Relaxed structures from a DFT study of Hf(NMe2)4 adsorbed on bare cubic TaN(100), distorted

They can include metastable forms and reference structures, such as a clean host or a free molecule. Learned potentials proposed many of the starting structures, and made any amorphous part.

A slab (8 C, 24 H, 1 Hf, 52 N and 48 Ta atoms), relaxed in r2SCAN+rVV10 with the first 32 atoms held:
133
Lattice="12.4087 0 0 0 12.4087 0 0 0 29" pbc="T T F"
N 0 0 5
N 3.102 0 5
N 6.204 0 5
N 9.306 0 5
Ta 1.551 1.551 5
Ta 4.653 1.551 5
Ta 7.755 1.551 5
Ta 10.858 1.551 5
N 0 3.102 5
N 3.102 3.102 5
N 6.204 3.102 5
N 9.306 3.102 5
Ta 1.551 4.653 5
Ta 4.653 4.653 5
Ta 7.755 4.653 5
Ta 10.858 4.653 5
N 0 6.204 5
N 3.102 6.204 5
N 6.204 6.204 5
N 9.306 6.204 5
Ta 1.551 7.755 5
Ta 4.653 7.755 5
Ta 7.755 7.755 5
Ta 10.858 7.755 5
N 0 9.306 5
N 3.102 9.306 5
N 6.204 9.306 5
N 9.306 9.306 5
Ta 1.551 10.858 5
Ta 4.653 10.858 5
Ta 7.755 10.858 5
Ta 10.858 10.858 5
Ta 9.091 0.023 7.14
N 4.625 1.386 7.088
N 10.8 1.383 7.094
N 1.563 1.735 7.126
N 7.749 1.734 7.141
N 1.566 4.465 7.129
N 7.764 4.471 7.131
N 4.608 4.823 7.088
N 10.817 4.82 7.104
Ta 2.917 6.2 7.139
Ta 9.13 6.202 7.124
N 4.604 7.592 7.099
N 10.823 7.582 7.1
N 1.57 7.945 7.14
N 7.777 7.945 7.135
N 1.575 10.68 7.136
N 7.779 10.674 7.11
N 4.616 11.03 7.09
N 10.792 11.034 7.101
Ta 0.067 -0.001 7.195
Ta 2.943 0.005 7.156
Ta 3.287 3.095 7.158
Ta 9.471 3.102 7.167
Ta 12.27 3.103 7.2
Ta 0.084 6.202 7.214
Ta 6.287 6.209 7.204
Ta 3.292 9.317 7.174
Ta 6.054 9.322 7.207
Ta 9.499 9.297 7.152
Ta 12.278 9.313 7.189
Ta 6.257 0.011 7.27
Ta 6.067 3.079 7.251
Ta 1.399 1.45 9.22
Ta 10.979 1.48 9.212
Ta 4.758 4.75 9.206
Ta 10.961 4.726 9.219
Ta 1.416 4.76 9.235
Ta 7.632 4.785 9.236
Ta 7.625 7.644 9.235
Ta 1.421 7.662 9.239
Ta 4.77 7.653 9.217
Ta 10.962 7.693 9.213
Ta 7.665 10.926 9.206
Ta 10.976 10.927 9.21
Ta 1.397 10.957 9.232
Ta 4.715 1.526 9.342
N 3.093 3.12 9.268
N 9.319 3.1 9.312
N 3.101 9.303 9.3
N 9.326 9.31 9.307
Ta 7.658 1.467 9.395
N 3.073 6.21 9.427
N 9.291 6.213 9.423
Ta 4.739 10.901 9.372
N 3.045 12.401 9.4
N 9.312 12.395 9.367
N 6.252 3.154 9.524
N 6.253 9.28 9.502
N 0.022 3.111 9.564
N 0.021 9.303 9.57
N 12.384 6.206 9.904
N 12.38 12.407 9.95
N 6.196 6.202 9.968
N 6.316 12.265 10.112
N 4.366 1.874 11.638
H 3.947 3.945 11.647
N 7.812 1.415 11.688
H 2.3 2.319 11.684
N 4.69 10.813 11.674
H 2.59 11.151 11.748
H 2.681 0.588 11.78
H 5.668 3.541 11.85
H 9.813 0.695 11.906
H 7.544 3.515 11.865
H 8.584 11.847 11.918
Hf 5.812 0.372 12.043
H 5.307 8.787 11.964
H 6.615 9.958 12.011
C 2.999 1.575 12.097
C 4.659 3.237 12.106
C 8.79 0.467 12.242
H 9.171 2.952 12.212
H 3.087 9.516 12.155
C 8.109 2.702 12.327
C 5.566 9.806 12.291
C 3.365 10.573 12.258
H 2.923 1.641 13.191
H 4.522 3.323 13.192
H 8.775 0.497 13.336
H 3.34 10.829 13.327
H 7.879 2.68 13.402
H 5.483 9.842 13.383
N 6.175 12.403 14.04
H 7.616 10.873 14.121
H 4.758 1.52 14.4
C 7.028 11.507 14.787
C 5.407 0.826 14.947
H 6.443 10.846 15.446
H 7.729 12.058 15.431
H 4.755 0.229 15.604
H 6.054 1.437 15.595

A slab (8 C, 24 H, 1 Hf, 52 N and 48 Ta atoms), relaxed in r2SCAN+rVV10 with the first 32 atoms held:
133
Lattice="12.4087 0 0 0 12.4087 0 0 0 29" pbc="T T F"
N 0 0 5
N 3.102 0 5
N 6.204 0 5
N 9.306 0 5
Ta 1.551 1.551 5
Ta 4.653 1.551 5
Ta 7.755 1.551 5
Ta 10.858 1.551 5
N 0 3.102 5
N 3.102 3.102 5
N 6.204 3.102 5
N 9.306 3.102 5
Ta 1.551 4.653 5
Ta 4.653 4.653 5
Ta 7.755 4.653 5
Ta 10.858 4.653 5
N 0 6.204 5
N 3.102 6.204 5
N 6.204 6.204 5
N 9.306 6.204 5
Ta 1.551 7.755 5
Ta 4.653 7.755 5
Ta 7.755 7.755 5
Ta 10.858 7.755 5
N 0 9.306 5
N 3.102 9.306 5
N 6.204 9.306 5
N 9.306 9.306 5
Ta 1.551 10.858 5
Ta 4.653 10.858 5
Ta 7.755 10.858 5
Ta 10.858 10.858 5
N 4.577 1.416 7.093
N 10.831 1.379 7.119
N 7.801 1.7 7.133
N 1.533 1.782 7.061
Ta 9.458 3.127 7.126
N 1.53 4.458 7.061
N 7.744 4.451 7.109
N 4.656 4.811 7.07
N 10.871 4.861 7.09
Ta 9.151 6.18 7.129
N 4.636 7.532 7.098
N 10.819 7.608 7.136
N 1.652 7.922 7.102
N 7.8 7.929 7.121
Ta 9.469 9.35 7.109
N 1.629 10.698 7.098
N 7.739 10.671 7.135
N 4.603 11.039 7.098
N 10.896 11.039 7.146
Ta 9.166 12.362 7.113
Ta 0.165 0.027 7.217
Ta 2.891 0.069 7.174
Ta 6.019 3.092 7.223
Ta 2.931 6.133 7.184
Ta 0.17 6.233 7.19
Ta 6.323 6.179 7.238
Ta 3.335 9.289 7.151
Ta 6.077 9.286 7.202
Ta 12.347 9.313 7.214
Ta 6.286 12.398 7.201
Ta 12.28 3.119 7.27
Ta 3.238 3.139 7.377
Ta 4.852 1.384 9.228
Ta 7.662 1.408 9.225
Ta 10.942 1.63 9.209
Ta 10.894 4.545 9.187
Ta 7.685 4.745 9.201
Ta 7.669 7.677 9.211
Ta 4.734 7.774 9.197
Ta 1.425 7.87 9.207
Ta 10.981 7.906 9.234
Ta 1.436 10.737 9.225
Ta 10.989 10.755 9.241
Ta 4.795 10.91 9.222
Ta 7.653 10.94 9.238
Ta 1.539 1.464 9.322
Ta 1.431 4.75 9.313
N 3.126 12.341 9.35
N 9.292 3.066 9.382
Ta 4.78 4.633 9.36
N 9.307 6.22 9.368
N 3.087 6.28 9.38
N 12.306 6.265 9.438
N 3.149 9.319 9.396
N 9.309 9.315 9.364
N 9.321 12.39 9.364
N 6.289 3.05 9.478
N 12.368 12.379 9.532
N 0.051 3.091 9.596
N 3.13 3.068 9.593
N 6.257 9.297 9.599
N 6.19 6.236 9.666
N 0.002 9.315 9.995
N 6.232 12.37 9.98
N 1.772 1.426 11.582
N 4.726 4.396 11.619
N 1.269 5.021 11.64
H 2.398 6.816 11.586
Hf 2.719 3.454 11.745
H 11.576 5.272 11.709
H 3.745 0.643 11.829
H 0.648 7.03 11.827
H 2.479 11.835 11.826
H 12.096 1.754 11.854
H 5.648 2.493 11.915
H 4.213 6.445 11.851
H 12.127 3.611 12.001
H 6.754 3.858 11.984
C 1.517 6.406 12.076
C 2.713 0.451 12.15
C 5.736 3.533 12.247
C 12.359 4.654 12.182
H 0.246 0.157 12.313
C 0.516 1.219 12.322
C 4.793 5.671 12.354
H 5.828 6.028 12.392
H 2.674 0.479 13.242
H 1.662 6.474 13.16
H 5.635 3.568 13.335
H 12.303 4.848 13.259
H 0.613 1.551 13.365
H 4.425 5.551 13.382
N 2.905 3.263 13.825
H 4.359 1.722 13.927
H 1.582 4.842 14.298
C 3.748 2.35 14.575
C 2.211 4.1 14.785
H 3.152 1.684 15.219
H 4.433 2.898 15.242
H 2.918 4.644 15.432
H 1.566 3.507 15.453

A slab (8 C, 24 H, 1 Hf, 52 N and 48 Ta atoms), relaxed in rev-vdW-DF2 with the first 32 atoms held:
133
Lattice="12.4534 0 0 0 12.4534 0 0 0 29.1044" pbc="T T F"
N 0 0 5.018
N 3.113 0 5.018
N 6.226 0 5.018
N 9.339 0 5.018
Ta 1.557 1.557 5.018
Ta 4.67 1.557 5.018
Ta 7.783 1.557 5.018
Ta 10.897 1.557 5.018
N 0 3.113 5.018
N 3.113 3.113 5.018
N 6.226 3.113 5.018
N 9.339 3.113 5.018
Ta 1.557 4.67 5.018
Ta 4.67 4.67 5.018
Ta 7.783 4.67 5.018
Ta 10.897 4.67 5.018
N 0 6.226 5.018
N 3.113 6.226 5.018
N 6.226 6.226 5.018
N 9.339 6.226 5.018
Ta 1.557 7.783 5.018
Ta 4.67 7.783 5.018
Ta 7.783 7.783 5.018
Ta 10.897 7.783 5.018
N 0 9.339 5.018
N 3.113 9.339 5.018
N 6.226 9.339 5.018
N 9.339 9.339 5.018
Ta 1.557 10.897 5.018
Ta 4.67 10.897 5.018
Ta 7.783 10.897 5.018
Ta 10.897 10.897 5.018
N 4.652 1.383 7.127
N 1.58 1.739 7.136
N 1.588 4.486 7.145
N 4.64 4.843 7.129
N 4.643 7.619 7.14
N 1.588 10.719 7.146
N 7.802 10.732 7.137
N 4.642 11.073 7.121
Ta 2.959 0.001 7.207
Ta 9.171 0.023 7.17
N 10.886 1.389 7.151
N 7.773 1.719 7.163
Ta 3.315 3.102 7.179
Ta 9.467 3.1 7.169
N 7.793 4.507 7.161
N 10.883 4.829 7.162
Ta 0.127 6.221 7.24
Ta 2.936 6.227 7.181
Ta 6.323 6.232 7.242
Ta 9.205 6.233 7.154
N 10.902 7.613 7.16
N 1.579 7.964 7.152
N 7.788 7.957 7.161
Ta 9.492 9.325 7.157
Ta 12.354 9.343 7.247
Ta 3.31 9.35 7.196
Ta 6.081 9.365 7.235
N 10.87 11.066 7.158
Ta 0.123 12.45 7.232
Ta 6.293 0.012 7.29
Ta 6.098 3.086 7.265
Ta 12.35 3.116 7.25
Ta 1.447 1.545 9.24
Ta 4.768 4.761 9.243
Ta 7.71 10.963 9.246
Ta 10.996 1.633 9.257
N 3.119 3.137 9.334
Ta 10.987 4.618 9.268
Ta 1.458 4.698 9.261
Ta 7.686 4.79 9.273
Ta 4.774 7.691 9.261
Ta 7.686 7.679 9.271
Ta 1.469 7.773 9.268
Ta 10.989 7.841 9.266
Ta 10.988 10.822 9.259
Ta 1.443 10.897 9.257
Ta 4.722 1.533 9.391
Ta 7.707 1.464 9.43
N 9.343 3.119 9.398
N 9.352 6.23 9.43
N 3.127 9.328 9.381
N 9.343 9.332 9.396
Ta 4.754 10.931 9.415
N 3.049 12.445 9.446
N 9.369 12.439 9.377
N 6.267 3.16 9.549
N 3.076 6.228 9.466
N 6.271 9.309 9.521
N 0.044 3.124 9.738
N 12.417 6.229 9.676
N 12.405 12.451 9.651
N 0.037 9.332 9.751
N 6.224 6.227 9.912
N 6.328 12.326 10.097
N 7.864 1.364 11.728
N 4.372 1.871 11.697
H 3.967 3.957 11.73
N 4.769 10.83 11.723
H 2.664 0.596 11.807
H 2.302 2.347 11.769
H 2.666 11.201 11.839
H 9.884 0.669 11.921
H 5.696 3.534 11.909
H 7.563 3.469 11.939
H 8.663 11.838 11.923
H 5.358 8.786 12.003
H 6.698 9.944 12.016
Hf 5.839 0.371 12.074
C 2.999 1.576 12.156
C 4.681 3.232 12.177
C 8.859 0.418 12.264
H 9.206 2.918 12.292
H 3.152 9.553 12.254
C 5.647 9.808 12.324
C 3.448 10.614 12.342
C 8.138 2.65 12.395
H 2.928 1.609 13.26
H 4.558 3.308 13.274
H 8.853 0.435 13.367
H 5.586 9.848 13.424
H 3.453 10.88 13.418
H 7.9 2.603 13.477
N 6.183 0.018 14.094
H 7.653 10.949 14.154
H 4.734 1.521 14.492
C 7.056 11.577 14.83
C 5.407 0.827 15.023
H 6.479 10.901 15.495
H 7.76 12.137 15.48
H 4.773 0.203 15.686
H 6.057 1.444 15.678

A slab (8 C, 24 H, 1 Hf, 52 N and 48 Ta atoms), relaxed in vdW-DF2 with the first 32 atoms held:
133
Lattice="12.7711 0 0 0 12.7711 0 0 0 29.8468" pbc="T T F"
N 0 0 5.146
N 3.193 0 5.146
N 6.385 0 5.146
N 9.578 0 5.146
Ta 1.596 1.596 5.146
Ta 4.789 1.596 5.146
Ta 7.981 1.596 5.146
Ta 11.175 1.596 5.146
N 0 3.193 5.146
N 3.193 3.193 5.146
N 6.385 3.193 5.146
N 9.578 3.193 5.146
Ta 1.596 4.789 5.146
Ta 4.789 4.789 5.146
Ta 7.981 4.789 5.146
Ta 11.175 4.789 5.146
N 0 6.385 5.146
N 3.193 6.385 5.146
N 6.385 6.385 5.146
N 9.578 6.385 5.146
Ta 1.596 7.981 5.146
Ta 4.789 7.981 5.146
Ta 7.981 7.981 5.146
Ta 11.175 7.981 5.146
N 0 9.578 5.146
N 3.193 9.578 5.146
N 6.385 9.578 5.146
N 9.578 9.578 5.146
Ta 1.596 11.175 5.146
Ta 4.789 11.175 5.146
Ta 7.981 11.175 5.146
Ta 11.175 11.175 5.146
Ta 9.332 0.039 7.34
N 4.748 1.425 7.299
N 11.099 1.428 7.307
N 4.725 4.962 7.299
N 11.101 4.956 7.324
Ta 2.977 6.377 7.333
Ta 9.37 6.383 7.321
N 4.712 7.821 7.31
N 11.113 7.804 7.32
N 8.011 10.997 7.329
N 4.747 11.357 7.306
N 11.082 11.359 7.317
Ta 3.022 0.004 7.354
N 1.614 1.782 7.359
N 7.964 1.786 7.371
Ta 3.392 3.179 7.401
Ta 9.747 3.189 7.403
Ta 12.629 3.199 7.411
N 1.619 4.593 7.367
N 7.987 4.601 7.364
Ta 6.453 6.397 7.439
N 1.626 8.176 7.379
N 8.013 8.184 7.366
Ta 3.397 9.602 7.416
Ta 6.234 9.599 7.424
Ta 9.79 9.572 7.376
Ta 12.642 9.584 7.401
N 1.624 10.996 7.368
Ta 0.047 12.767 7.432
Ta 6.417 0.018 7.531
Ta 6.247 3.16 7.484
Ta 0.059 6.382 7.454
Ta 1.397 1.473 9.516
Ta 11.304 1.501 9.503
N 3.206 3.211 9.53
Ta 1.426 4.921 9.55
Ta 4.909 4.912 9.494
Ta 11.296 4.885 9.527
Ta 7.823 4.954 9.54
Ta 4.928 7.869 9.51
Ta 7.827 7.864 9.537
Ta 11.297 7.9 9.518
N 3.212 9.592 9.546
N 9.605 9.592 9.535
Ta 1.412 11.303 9.534
Ta 7.882 11.257 9.504
Ta 11.307 11.255 9.507
N 9.589 3.181 9.552
Ta 1.429 7.861 9.553
N 9.573 12.757 9.618
Ta 7.862 1.515 9.725
Ta 4.846 1.583 9.663
N 3.151 6.399 9.658
N 9.549 6.399 9.661
Ta 4.887 11.22 9.7
N 3.114 12.769 9.658
N 0.02 3.202 9.818
N 6.441 3.265 9.813
N 0.027 9.575 9.827
N 6.445 9.554 9.779
N 6.369 6.393 10.306
N 12.733 6.386 10.269
N 12.729 12.769 10.292
N 6.556 12.576 10.508
N 4.53 1.892 12.05
N 8.062 1.461 12.089
N 4.843 11.109 12.079
H 2.775 0.663 12.171
H 2.464 2.403 12.204
H 4.144 3.989 12.176
H 2.747 11.559 12.197
H 10.117 0.836 12.279
H 5.859 3.562 12.268
H 7.735 3.573 12.304
H 8.956 12.282 12.288
H 5.334 9.028 12.351
H 6.725 10.109 12.379
Hf 6.015 0.354 12.456
C 3.141 1.61 12.544
C 9.116 0.539 12.622
H 9.391 3.063 12.595
C 4.866 3.259 12.569
H 3.151 9.886 12.555
C 8.341 2.78 12.738
C 5.679 10.02 12.678
C 3.487 10.923 12.68
H 3.108 1.598 13.642
H 9.119 0.558 13.717
H 4.795 3.291 13.664
H 8.145 2.737 13.819
H 5.617 10.05 13.771
H 3.493 11.149 13.757
H 7.857 11.202 14.407
N 6.393 12.736 14.489
H 4.973 1.457 15.037
C 7.307 11.789 15.144
C 5.661 0.745 15.504
H 6.763 11.088 15.793
H 8.043 12.311 15.774
H 6.345 1.323 16.144
H 5.064 0.096 16.161

A slab (48 N and 48 Ta atoms), relaxed in rev-vdW-DF2 with the first 32 atoms held:
96
Lattice="12.4534 0 0 0 12.4534 0 0 0 29.1044" pbc="T T F"
N 0 0 5.018
N 3.113 0 5.018
N 6.226 0 5.018
N 9.339 0 5.018
Ta 1.557 1.557 5.018
Ta 4.67 1.557 5.018
Ta 7.783 1.557 5.018
Ta 10.897 1.557 5.018
N 0 3.113 5.018
N 3.113 3.113 5.018
N 6.226 3.113 5.018
N 9.339 3.113 5.018
Ta 1.557 4.67 5.018
Ta 4.67 4.67 5.018
Ta 7.783 4.67 5.018
Ta 10.897 4.67 5.018
N 0 6.226 5.018
N 3.113 6.226 5.018
N 6.226 6.226 5.018
N 9.339 6.226 5.018
Ta 1.557 7.783 5.018
Ta 4.67 7.783 5.018
Ta 7.783 7.783 5.018
Ta 10.897 7.783 5.018
N 0 9.339 5.018
N 3.113 9.339 5.018
N 6.226 9.339 5.018
N 9.339 9.339 5.018
Ta 1.557 10.897 5.018
Ta 4.67 10.897 5.018
Ta 7.783 10.897 5.018
Ta 10.897 10.897 5.018
N 4.641 1.375 7.148
N 1.583 1.738 7.149
N 1.58 4.489 7.148
N 4.645 4.851 7.148
N 4.642 7.601 7.148
N 1.583 7.963 7.148
N 1.58 10.716 7.148
N 4.643 11.077 7.149
Ta 0.129 0 7.236
Ta 2.927 -0.001 7.178
N 10.884 1.388 7.166
N 7.794 1.725 7.167
Ta 3.298 3.114 7.179
Ta 6.095 3.112 7.237
Ta 9.482 3.115 7.161
N 7.79 4.501 7.166
N 10.888 4.839 7.166
Ta 0.13 6.227 7.236
Ta 2.927 6.226 7.178
Ta 9.196 6.225 7.161
N 10.885 7.615 7.165
N 7.792 7.952 7.166
Ta 3.298 9.339 7.179
Ta 6.095 9.339 7.237
Ta 9.482 9.34 7.162
N 7.789 10.727 7.166
N 10.887 11.065 7.166
Ta 9.195 12.452 7.162
Ta 6.326 0 7.257
Ta 12.352 3.113 7.259
Ta 6.327 6.226 7.258
Ta 12.352 9.339 7.259
Ta 4.758 1.538 9.263
Ta 7.685 1.475 9.274
Ta 1.467 1.577 9.264
Ta 10.992 1.64 9.274
Ta 1.469 4.65 9.264
Ta 10.991 4.588 9.275
Ta 4.756 4.688 9.264
Ta 7.686 4.751 9.275
Ta 7.686 7.702 9.274
Ta 1.467 7.804 9.264
Ta 4.757 7.765 9.264
Ta 10.991 7.865 9.274
Ta 10.992 10.814 9.275
Ta 1.468 10.877 9.264
Ta 4.756 10.914 9.264
Ta 7.686 10.977 9.274
N 3.081 0 9.425
N 9.34 0 9.411
N 3.143 3.113 9.427
N 9.336 3.112 9.413
N 3.081 6.227 9.427
N 9.341 6.227 9.412
N 3.142 9.34 9.428
N 9.336 9.34 9.413
N 12.422 -0.001 9.614
N 6.258 3.113 9.617
N 12.422 6.226 9.613
N 6.257 9.34 9.618
N 0.037 3.114 9.783
N 6.188 6.226 9.783
N 0.037 9.34 9.783
N 6.187 12.452 9.782

A slab (48 N and 48 Ta atoms), relaxed in vdW-DF2 with the first 32 atoms held:
96
Lattice="12.7711 0 0 0 12.7711 0 0 0 29.8468" pbc="T T F"
N 0 0 5.146
N 3.193 0 5.146
N 6.385 0 5.146
N 9.578 0 5.146
Ta 1.596 1.596 5.146
Ta 4.789 1.596 5.146
Ta 7.981 1.596 5.146
Ta 11.175 1.596 5.146
N 0 3.193 5.146
N 3.193 3.193 5.146
N 6.385 3.193 5.146
N 9.578 3.193 5.146
Ta 1.596 4.789 5.146
Ta 4.789 4.789 5.146
Ta 7.981 4.789 5.146
Ta 11.175 4.789 5.146
N 0 6.385 5.146
N 3.193 6.385 5.146
N 6.385 6.385 5.146
N 9.578 6.385 5.146
Ta 1.596 7.981 5.146
Ta 4.789 7.981 5.146
Ta 7.981 7.981 5.146
Ta 11.175 7.981 5.146
N 0 9.578 5.146
N 3.193 9.578 5.146
N 6.385 9.578 5.146
N 9.578 9.578 5.146
Ta 1.596 11.175 5.146
Ta 4.789 11.175 5.146
Ta 7.981 11.175 5.146
Ta 11.175 11.175 5.146
N 4.715 1.41 7.322
N 11.1 1.411 7.323
N 4.716 4.968 7.323
N 11.101 4.968 7.323
Ta 2.966 6.38 7.322
Ta 9.351 6.379 7.322
N 4.714 7.796 7.322
N 11.099 7.795 7.322
N 4.716 11.354 7.324
N 11.101 11.353 7.323
Ta 2.966 12.767 7.321
Ta 9.352 12.766 7.322
N 1.615 1.787 7.376
N 7.999 1.786 7.375
Ta 3.385 3.19 7.392
Ta 6.246 3.189 7.425
Ta 9.771 3.19 7.392
Ta 12.632 3.189 7.423
N 1.613 4.59 7.379
N 7.998 4.589 7.379
N 1.615 8.172 7.375
N 8.001 8.172 7.374
Ta 3.385 9.576 7.392
Ta 6.246 9.575 7.422
Ta 9.772 9.575 7.392
Ta 12.632 9.575 7.422
N 1.613 10.976 7.379
N 7.999 10.975 7.378
Ta 0.055 6.382 7.452
Ta 6.441 6.382 7.451
Ta 0.055 12.768 7.452
Ta 6.441 12.768 7.452
Ta 4.902 1.528 9.52
Ta 11.287 1.524 9.521
Ta 4.902 4.856 9.522
Ta 11.289 4.854 9.521
Ta 4.902 7.912 9.52
Ta 11.287 7.912 9.52
Ta 4.902 11.24 9.521
Ta 11.289 11.241 9.521
Ta 1.424 1.467 9.555
Ta 7.812 1.47 9.555
N 3.224 3.19 9.557
N 9.61 3.187 9.556
Ta 1.424 4.91 9.555
Ta 7.809 4.912 9.556
N 3.146 6.382 9.641
N 9.531 6.381 9.64
Ta 1.425 7.852 9.554
Ta 7.811 7.854 9.554
N 3.226 9.575 9.555
N 9.612 9.573 9.555
Ta 1.422 11.297 9.556
Ta 7.809 11.298 9.555
N 3.145 12.767 9.64
N 9.531 12.767 9.642
N 0.03 3.188 9.837
N 6.417 3.19 9.839
N 0.031 9.574 9.836
N 6.417 9.576 9.836
N 6.331 0 10.242
N 6.332 6.384 10.247
N 12.717 6.383 10.245
N 12.717 12.769 10.249
